Relaxed structures: AgIn with Au on 1 of 10 Ag sites

The cell and atoms relaxed within their starting symmetry. The learned potential PET-MAD chose the sites of any additives.

The crystal (Ag9AuIn10), relaxed in r2SCAN:
{"group": "P-1", "cell": {"a": 6.815, "b": 7.144, "c": 8.832, "alpha": 89.63, "beta": 75.71, "gamma": 87.37}, "sites": [["Ag", "1d", 0.5, 0, 0], ["Ag", "2i", 0.0865, 0.2936, 0.5042], ["Ag", "2i", 0.1115, 0.7986, 0.9947], ["Ag", "2i", 0.3, 0.4003, 0.0025], ["Ag", "2i", 0.3039, 0.9103, 0.4958], ["Au", "1h", 0.5, 0.5, 0.5], ["In", "2i", 0.0986, 0.0493, 0.248], ["In", "2i", 0.1057, 0.5494, 0.7455], ["In", "2i", 0.294, 0.1489, 0.756], ["In", "2i", 0.3036, 0.6477, 0.253], ["In", "2i", 0.4929, 0.2465, 0.2578]]}
